Relaxed crystal structures

Ca2MgTeO6 (C2/m), relaxed in r2SCAN:
{"group": "C2/m", "cell": {"a": 9.478, "b": 5.489, "c": 5.502, "beta": 125.11}, "sites": [["Ca", "4i", 0.249, 0, 0.7338], ["Mg", "2a", 0, 0, 0], ["Te", "2d", 0, 0.5, 0.5], ["O", "4i", 0.2618, 0, 0.1683], ["O", "8j", 0.0516, 0.2562, 0.3126]]}

Ca2ScRuO6 (P21/c), relaxed in r2SCAN:
{"group": "P2_1/n", "cell": {"a": 5.436, "b": 5.6, "c": 7.771, "beta": 90.22}, "sites": [["Ca", "4e", 0.9868, 0.0533, 0.2497], ["Sc", "2c", 0.5, 0, 0.5], ["Ru", "2b", 0.5, 0, 0], ["O", "4e", 0.0933, 0.4703, 0.2589], ["O", "4e", 0.6924, 0.2873, 0.0504], ["O", "4e", 0.211, 0.1962, 0.9524]]}

Ca2TiTcO6 (P21/c), relaxed in HSE06:
{"group": "P2_1/n", "cell": {"a": 5.378, "b": 5.489, "c": 7.664, "beta": 90}, "sites": [["Ca", "4e", 0.9903, 0.0453, 0.2504], ["Ti", "2c", 0.5, 0, 0.5], ["Tc", "2b", 0.5, 0, 0], ["O", "4e", 0.0804, 0.4778, 0.2468], ["O", "4e", 0.7091, 0.2953, 0.0414], ["O", "4e", 0.203, 0.2108, 0.9572]]}

Ca2NbMoO6 (P21/c), relaxed in r2SCAN:
{"group": "P2_1/n", "cell": {"a": 5.47, "b": 5.655, "c": 7.842, "beta": 90.18}, "sites": [["Ca", "4e", 0.9883, 0.0528, 0.2516], ["Nb", "2c", 0.5, 0, 0.5], ["Mo", "2b", 0.5, 0, 0], ["O", "4e", 0.0933, 0.4681, 0.2449], ["O", "4e", 0.7042, 0.3044, 0.0462], ["O", "4e", 0.193, 0.2088, 0.9489]]}

Ca2BeIrO6 (Pc), relaxed in r2SCAN:
{"group": "Pc", "cell": {"a": 5.222, "b": 5.9, "c": 8.955, "beta": 123.61}, "sites": [["Ca", "2a", 0, 0.1476, 0], ["Ca", "2a", 0.4541, 0.3174, 0.5118], ["Be", "2a", 0.1041, 0.3974, 0.6847], ["Ir", "2a", 0.7246, 0.2621, 0.2485], ["O", "2a", 0.0664, 0.0943, 0.2994], ["O", "2a", 0.3558, 0.4429, 0.2005], ["O", "2a", 0.5099, 0.0082, 0.7101], ["O", "2a", 0.5909, 0.2968, 0.0105], ["O", "2a", 0.8989, 0.2504, 0.5131], ["O", "2a", 0.96, 0.445, 0.796]]}

Ca2TiReO6 (P21/c), relaxed in HSE06:
{"group": "P2_1/n", "cell": {"a": 5.389, "b": 5.508, "c": 7.682, "beta": 89.97}, "sites": [["Ca", "4e", 0.9901, 0.0463, 0.2503], ["Ti", "2c", 0.5, 0, 0.5], ["Re", "2b", 0.5, 0, 0], ["O", "4e", 0.0811, 0.4771, 0.2464], ["O", "4e", 0.7087, 0.2963, 0.0418], ["O", "4e", 0.202, 0.2109, 0.9566]]}

Ca2TiReO6 (P-1), relaxed in r2SCAN:
{"group": "P-1", "cell": {"a": 5.214, "b": 5.191, "c": 10.775, "alpha": 104.31, "beta": 75.26, "gamma": 118.34}, "sites": [["Ca", "2i", 0.951, 0.0845, 0.2114], ["Ca", "2i", 0.5819, 0.442, 0.2999], ["Re", "2i", 0.3558, 0.6444, 0.0062], ["Ti", "2i", 0.8206, 0.1727, 0.5239], ["O", "2i", 0.5873, 0.6675, 0.1368], ["O", "2i", 0.9466, 0.4041, 0.1042], ["O", "2i", 0.3564, 0.0433, 0.1073], ["O", "2i", 0.4519, 0.9208, 0.6081], ["O", "2i", 0.069, 0.1362, 0.6102], ["O", "2i", 0.8566, 0.5468, 0.6094]]}
